Relaxed surfaces of GeV2O6 (P42/mnm)

Miller indices refer to the conventional cell with roughly a = 4.5 Å, c = 8.7 Å. A slab's termination, or an adsorbate's site, needn't be the most stable one. Unless it was free, the lattice is the bulk crystal's, which may come from another functional.

A (110) slab (6 Ge, 36 O and 12 V atoms), relaxed in r2SCAN+U:
54
Lattice="6.2684 0 0 0 8.8327 0 0 0 23.3442" pbc="T T F"
O 6.255 0.063 7.204
O 0.009 5.913 7.349
O 6.261 2.872 7.417
V 0.014 1.366 8.266
O 4.296 1.394 8.331
O 1.906 4.47 8.337
V 0.002 7.318 8.301
O 1.978 7.394 8.333
O 4.288 7.393 8.312
O 1.913 1.363 8.377
O 4.392 4.506 8.384
V 3.132 2.955 8.594
Ge 0.005 4.414 8.553
Ge 3.13 8.825 8.624
V 3.148 5.905 8.701
O 6.241 0.002 9.72
O 0.007 3.024 9.825
O 0.013 5.884 9.8
O 3.146 0.006 10.418
O 3.124 5.877 10.444
O 3.109 2.983 10.452
Ge 6.246 0.011 11.677
O 1.229 1.422 11.672
O 5.019 1.43 11.682
V 3.106 1.498 11.681
V 6.252 2.945 11.673
O 1.287 4.444 11.695
Ge 3.126 4.389 11.664
O 4.969 4.44 11.67
V 6.262 5.862 11.677
O 1.256 7.414 11.68
O 4.999 7.408 11.684
V 3.119 7.456 11.678
O 3.114 0.009 12.943
O 3.156 2.98 12.909
O 3.136 5.87 12.916
O 6.265 3.015 13.538
O 0.014 0.012 13.637
O 6.231 5.882 13.563
V 3.124 2.953 14.736
V 3.11 5.904 14.655
Ge 3.13 8.826 14.737
Ge 6.255 4.407 14.796
O 1.969 1.405 15.045
O 4.341 1.372 14.966
O 4.343 4.447 15.011
O 1.87 4.501 14.985
O 1.963 7.394 15.023
O 4.276 7.399 15.05
V 6.244 1.371 15.086
V 6.252 7.314 15.06
O 6.266 2.868 15.942
O 6.243 5.907 16.006
O 6.265 0.064 16.146

A (110) slab with H added as an adsorbate (6 Ge, 1 H, 36 O and 12 V atoms, net moment 1 μB), relaxed in r2SCAN+U with the first 18 atoms held:
55
Lattice="6.2684 0 0 0 8.8327 0 0 0 23.3442" pbc="T T F"
O 6.258 0.065 5.908
O 6.261 2.875 6.142
O 6.26 5.879 6.087
O 1.962 1.436 7.036
V 6.263 1.363 6.984
V 6.261 7.313 6.999
O 1.968 7.401 7.026
O 4.284 7.404 7.01
O 4.292 1.438 7.05
O 1.915 4.418 7.081
O 4.341 4.413 7.086
Ge 3.127 -0.001 7.34
Ge 6.262 4.383 7.3
V 3.127 2.948 7.428
V 3.129 5.909 7.414
O 6.262 0.055 8.388
O 6.256 5.851 8.513
O 6.267 3.007 8.551
O 3.129 0.016 9.098
O 3.131 3.008 9.144
O 3.133 5.855 9.141
Ge 6.259 0.02 10.338
V 6.265 5.913 10.334
O 1.195 1.428 10.423
V 3.126 1.43 10.422
O 5.058 1.432 10.432
O 1.296 4.472 10.429
O 4.966 4.468 10.442
O 1.193 7.416 10.411
V 3.126 7.425 10.429
O 5.063 7.413 10.416
V 6.266 2.923 10.477
Ge 3.131 4.397 10.479
O 3.122 2.98 11.655
O 3.125 5.858 11.709
O 3.122 8.796 11.746
O 0.019 3.051 12.319
O 0.011 5.917 12.429
O 6.268 0 12.45
V 3.15 5.861 13.434
V 3.137 2.934 13.496
Ge 3.134 8.818 13.501
Ge 0.005 4.398 13.612
V 0.001 7.393 13.585
O 1.93 1.361 13.804
O 4.334 1.37 13.786
O 1.911 4.463 13.828
O 4.384 4.464 13.758
O 4.332 7.389 13.834
O 1.942 7.378 13.857
V 0.008 1.365 13.955
O 0 2.883 14.779
O 6.229 5.806 14.913
O 6.263 0.071 14.989
H 0.644 5.737 15.586

A (110) slab with H added as an adsorbate (6 Ge, 1 H, 36 O and 12 V atoms, net moment 3 μB), relaxed in r2SCAN+U with the first 18 atoms held:
55
Lattice="6.2684 0 0 0 8.8327 0 0 0 23.3442" pbc="T T F"
O 6.258 0.065 5.908
O 6.261 2.875 6.142
O 6.26 5.879 6.087
O 1.962 1.436 7.036
V 6.263 1.363 6.984
V 6.261 7.313 6.999
O 1.968 7.401 7.026
O 4.284 7.404 7.01
O 4.292 1.438 7.05
O 1.915 4.418 7.081
O 4.341 4.413 7.086
Ge 3.127 -0.001 7.34
Ge 6.262 4.383 7.3
V 3.127 2.948 7.428
V 3.129 5.909 7.414
O 6.262 0.055 8.388
O 6.256 5.851 8.513
O 6.267 3.007 8.551
O 3.123 0.013 9.096
O 3.124 5.868 9.143
O 3.123 3.001 9.153
O 1.199 1.444 10.447
V 3.125 1.421 10.421
O 5.05 1.445 10.434
V 6.259 2.934 10.404
O 1.307 4.443 10.425
Ge 3.126 4.44 10.423
O 4.944 4.437 10.412
V 6.258 5.934 10.409
O 1.197 7.428 10.42
V 3.125 7.447 10.416
O 5.053 7.427 10.406
Ge 6.257 0.023 10.469
O 3.135 0.016 11.744
O 3.131 3.005 11.691
O 3.133 5.874 11.689
O 6.248 3.027 12.314
O 6.235 5.864 12.306
O 6.241 0.018 12.454
V 3.115 2.953 13.416
V 3.117 5.923 13.417
Ge 3.106 0.021 13.499
Ge 6.248 4.44 13.551
O 1.906 4.441 13.739
O 1.955 1.455 13.805
O 4.266 1.45 13.844
V 6.25 1.536 13.781
O 4.326 4.436 13.765
O 1.955 7.415 13.787
V 6.252 7.351 13.782
O 4.268 7.427 13.86
O 6.267 2.959 14.741
O 0.001 5.92 14.733
O 6.255 0.022 15.06
H 5.439 0.015 15.576

A (110) slab with H added as an adsorbate (6 Ge, 1 H, 36 O and 12 V atoms, net moment 1 μB), relaxed in r2SCAN+U with the first 18 atoms held:
55
Lattice="6.2684 0 0 0 8.8327 0 0 0 23.3442" pbc="T T F"
O 6.258 0.065 5.908
O 6.261 2.875 6.142
O 6.26 5.879 6.087
O 1.962 1.436 7.036
V 6.263 1.363 6.984
V 6.261 7.313 6.999
O 1.968 7.401 7.026
O 4.284 7.404 7.01
O 4.292 1.438 7.05
O 1.915 4.418 7.081
O 4.341 4.413 7.086
Ge 3.127 -0.001 7.34
Ge 6.262 4.383 7.3
V 3.127 2.948 7.428
V 3.129 5.909 7.414
O 6.262 0.055 8.388
O 6.256 5.851 8.513
O 6.267 3.007 8.551
O 3.11 0.015 9.101
O 3.117 2.996 9.143
O 3.119 5.861 9.144
Ge 6.252 0.019 10.356
O 1.188 1.425 10.439
V 3.118 1.431 10.433
O 5.048 1.43 10.409
V 6.25 2.918 10.421
O 1.299 4.457 10.426
O 4.95 4.454 10.39
V 6.256 5.914 10.391
O 1.189 7.423 10.44
V 3.127 7.434 10.421
O 5.056 7.42 10.405
Ge 3.126 4.393 10.455
O 3.142 3.002 11.674
O 3.145 5.864 11.703
O 3.151 8.807 11.754
O 6.241 3.037 12.274
O 6.218 5.846 12.362
O 6.184 0.03 12.513
V 3.046 5.957 13.411
V 3.078 2.864 13.507
Ge 0.109 4.376 13.508
Ge 3.089 8.814 13.505
O 1.873 1.334 13.786
O 1.926 4.457 13.807
O 1.899 7.384 13.769
V 6.231 1.29 13.894
O 4.251 1.373 13.885
V 6.194 7.285 13.862
O 4.215 7.382 13.92
O 4.366 4.466 13.954
O 6.247 2.881 14.679
O 6.248 5.864 14.8
H 4.519 4.518 14.913
O 6.22 0.027 15

A (110) slab with H added as an adsorbate (6 Ge, 1 H, 36 O and 12 V atoms, net moment 3 μB), relaxed in r2SCAN+U with the first 18 atoms held:
55
Lattice="6.2684 0 0 0 8.8327 0 0 0 23.3442" pbc="T T F"
O 6.258 0.065 5.908
O 6.261 2.875 6.142
O 6.26 5.879 6.087
O 1.962 1.436 7.036
V 6.263 1.363 6.984
V 6.261 7.313 6.999
O 1.968 7.401 7.026
O 4.284 7.404 7.01
O 4.292 1.438 7.05
O 1.915 4.418 7.081
O 4.341 4.413 7.086
Ge 3.127 -0.001 7.34
Ge 6.262 4.383 7.3
V 3.127 2.948 7.428
V 3.129 5.909 7.414
O 6.262 0.055 8.388
O 6.256 5.851 8.513
O 6.267 3.007 8.551
O 3.108 0.023 9.118
O 3.115 2.989 9.143
O 3.118 5.847 9.125
Ge 6.251 0.038 10.431
V 3.139 1.42 10.447
O 1.23 1.452 10.411
O 5.001 1.456 10.373
V 6.268 2.997 10.404
O 1.29 4.446 10.403
O 4.966 4.444 10.374
V 6.252 5.948 10.412
O 1.184 7.445 10.423
V 3.118 7.403 10.408
O 5.053 7.437 10.385
Ge 3.133 4.435 10.488
O 3.122 2.967 11.629
O 3.136 5.861 11.644
O 3.147 0.058 11.71
O 6.228 3.015 12.275
O 6.237 5.84 12.325
O 6.153 0.091 12.402
Ge 3.068 0.027 13.493
V 3.057 2.907 13.473
Ge 0.099 4.386 13.507
V 3.06 5.997 13.478
O 1.842 1.392 13.711
O 1.863 7.508 13.734
V 6.222 1.363 13.84
O 1.907 4.422 13.802
V 6.208 7.324 13.831
O 4.219 1.431 13.861
O 4.411 4.437 13.904
O 4.235 7.468 13.856
O 6.24 2.887 14.695
O 6.249 5.898 14.766
O 6.208 0.076 14.922
H 4.524 4.435 14.867

A (110) slab with H added as an adsorbate (6 Ge, 1 H, 36 O and 12 V atoms, net moment 1 μB), relaxed in r2SCAN+U with the first 18 atoms held:
55
Lattice="6.2684 0 0 0 8.8327 0 0 0 23.3442" pbc="T T F"
O 6.258 0.065 5.908
O 6.261 2.875 6.142
O 6.26 5.879 6.087
O 1.962 1.436 7.036
V 6.263 1.363 6.984
V 6.261 7.313 6.999
O 1.968 7.401 7.026
O 4.284 7.404 7.01
O 4.292 1.438 7.05
O 1.915 4.418 7.081
O 4.341 4.413 7.086
Ge 3.127 -0.001 7.34
Ge 6.262 4.383 7.3
V 3.127 2.948 7.428
V 3.129 5.909 7.414
O 6.262 0.055 8.388
O 6.256 5.851 8.513
O 6.267 3.007 8.551
O 3.12 0.019 9.1
O 3.124 3.008 9.143
O 3.125 5.856 9.139
Ge 6.252 0.029 10.256
O 1.186 1.435 10.414
V 3.119 1.441 10.432
O 5.052 1.441 10.401
V 6.258 2.935 10.432
O 4.967 4.448 10.432
O 1.286 4.451 10.436
V 6.26 5.93 10.427
O 1.186 7.442 10.416
V 3.122 7.444 10.424
O 5.059 7.436 10.399
Ge 3.127 4.403 10.475
O 3.119 2.987 11.655
O 3.126 5.867 11.68
O 3.137 -0.001 11.76
O 6.213 0.08 12.446
O 6.258 2.966 12.363
O 6.255 5.884 12.378
V 3.126 5.903 13.414
V 3.103 2.965 13.497
Ge 6.257 4.388 13.541
Ge 3.122 8.831 13.516
V 0 1.203 13.718
O 1.878 1.382 13.771
O 1.875 4.482 13.77
O 4.376 4.497 13.784
O 1.955 7.395 13.825
O 4.288 7.389 13.841
O 4.294 1.409 13.866
V 6.253 7.214 13.933
O 0.022 2.983 14.845
O 6.251 0.037 14.932
O 6.264 5.871 14.902
H 5.608 3.086 15.516

A (110) slab with H added as an adsorbate (6 Ge, 1 H, 36 O and 12 V atoms, net moment 1 μB), relaxed in r2SCAN+U with the first 18 atoms held:
55
Lattice="6.2684 0 0 0 8.8327 0 0 0 23.3442" pbc="T T F"
O 6.258 0.065 5.908
O 6.261 2.875 6.142
O 6.26 5.879 6.087
O 1.962 1.436 7.036
V 6.263 1.363 6.984
V 6.261 7.313 6.999
O 1.968 7.401 7.026
O 4.284 7.404 7.01
O 4.292 1.438 7.05
O 1.915 4.418 7.081
O 4.341 4.413 7.086
Ge 3.127 -0.001 7.34
Ge 6.262 4.383 7.3
V 3.127 2.948 7.428
V 3.129 5.909 7.414
O 6.262 0.055 8.388
O 6.256 5.851 8.513
O 6.267 3.007 8.551
O 3.122 0.019 9.094
O 3.123 3.008 9.15
O 3.125 5.866 9.143
Ge 6.258 0.022 10.426
V 3.125 1.429 10.418
O 1.196 1.451 10.444
O 5.053 1.453 10.434
V 6.259 2.942 10.412
O 1.303 4.442 10.43
Ge 3.126 4.448 10.423
O 4.95 4.435 10.421
V 6.258 5.94 10.416
O 1.199 7.429 10.393
V 3.126 7.449 10.413
O 5.052 7.428 10.378
O 3.132 0.021 11.736
O 3.13 3.017 11.671
O 3.134 5.883 11.686
O 6.239 5.873 12.302
O 6.261 3.007 12.38
O 6.232 8.789 12.396
V 3.107 2.979 13.398
V 3.122 5.949 13.418
Ge 3.121 0.042 13.494
Ge 6.258 4.46 13.549
O 1.907 4.463 13.735
V 6.251 1.378 13.757
O 1.952 1.485 13.763
O 4.279 1.494 13.796
O 4.326 4.452 13.772
O 1.963 7.437 13.803
O 4.27 7.442 13.838
V 6.252 7.378 13.794
O 6.252 5.934 14.732
O 0.001 0.136 14.896
O 0.028 3.078 14.89
H 5.582 3.191 15.523

A (110) slab with H added as an adsorbate (6 Ge, 1 H, 36 O and 12 V atoms, net moment 3 μB), relaxed in r2SCAN+U with the first 18 atoms held:
55
Lattice="6.2684 0 0 0 8.8327 0 0 0 23.3442" pbc="T T F"
O 6.258 0.065 5.908
O 6.261 2.875 6.142
O 6.26 5.879 6.087
O 1.962 1.436 7.036
V 6.263 1.363 6.984
V 6.261 7.313 6.999
O 1.968 7.401 7.026
O 4.284 7.404 7.01
O 4.292 1.438 7.05
O 1.915 4.418 7.081
O 4.341 4.413 7.086
Ge 3.127 -0.001 7.34
Ge 6.262 4.383 7.3
V 3.127 2.948 7.428
V 3.129 5.909 7.414
O 6.262 0.055 8.388
O 6.256 5.851 8.513
O 6.267 3.007 8.551
O 3.125 3 9.15
O 3.126 5.872 9.143
O 3.123 8.832 9.096
Ge 6.26 0.032 10.405
O 1.208 1.437 10.406
V 3.128 1.408 10.415
O 5.044 1.436 10.396
V 6.26 2.925 10.439
Ge 3.126 4.436 10.419
O 4.943 4.448 10.409
O 1.309 4.45 10.417
V 6.259 5.916 10.395
O 1.192 7.421 10.44
V 3.126 7.435 10.433
O 5.061 7.42 10.433
O 3.132 2.994 11.676
O 3.13 5.857 11.699
O 3.133 8.822 11.754
O 6.248 3.026 12.27
O 6.25 0.118 12.413
O 6.25 5.822 12.374
V 3.119 2.925 13.401
V 3.107 5.88 13.428
Ge 3.12 8.811 13.515
Ge 6.255 4.347 13.573
V 6.248 7.356 13.626
O 1.912 4.386 13.736
O 1.956 1.421 13.797
O 4.283 1.421 13.794
O 4.317 4.39 13.789
O 1.939 7.385 13.82
V 6.253 1.332 13.881
O 4.29 7.379 13.87
O 6.253 2.857 14.72
O 0.04 5.712 14.893
O 6.255 0.101 14.976
H 5.618 5.606 15.553

A (110) slab (6 Ge, 36 O and 12 V atoms, net moment 2 μB), relaxed in r2SCAN+U with the first 18 atoms held:
54
Lattice="6.2684 0 0 0 8.8327 0 0 0 23.3442" pbc="T T F"
O 6.258 0.065 5.908
O 6.261 2.875 6.142
O 6.26 5.879 6.087
O 1.962 1.436 7.036
V 6.263 1.363 6.984
V 6.261 7.313 6.999
O 1.968 7.401 7.026
O 4.284 7.404 7.01
O 4.292 1.438 7.05
O 1.915 4.418 7.081
O 4.341 4.413 7.086
Ge 3.127 -0.001 7.34
Ge 6.262 4.383 7.3
V 3.127 2.948 7.428
V 3.129 5.909 7.414
O 6.262 0.055 8.388
O 6.256 5.851 8.513
O 6.267 3.007 8.551
O 3.129 0.007 9.096
O 3.13 5.87 9.143
O 3.128 3.001 9.152
Ge 6.264 0.026 10.421
O 1.208 1.439 10.419
V 3.132 1.418 10.419
O 5.051 1.439 10.419
V 6.266 2.929 10.419
O 1.312 4.446 10.419
Ge 3.129 4.44 10.419
O 4.947 4.44 10.419
V 6.26 5.93 10.418
O 1.198 7.427 10.418
V 3.127 7.441 10.42
O 5.059 7.428 10.418
O 3.129 0.006 11.742
O 3.129 3.002 11.685
O 3.13 5.869 11.696
O 6.266 3.007 12.288
O 6.255 5.851 12.325
O 6.26 0.053 12.449
V 3.128 2.95 13.409
V 3.129 5.91 13.424
Ge 3.126 0 13.497
Ge 6.262 4.386 13.536
O 1.962 1.437 13.802
O 4.292 1.438 13.787
O 1.915 4.418 13.756
O 4.341 4.413 13.754
V 6.26 7.314 13.839
O 1.967 7.402 13.813
O 4.284 7.405 13.828
V 6.263 1.366 13.855
O 6.26 2.876 14.698
O 6.261 5.88 14.749
O 6.256 0.068 14.93
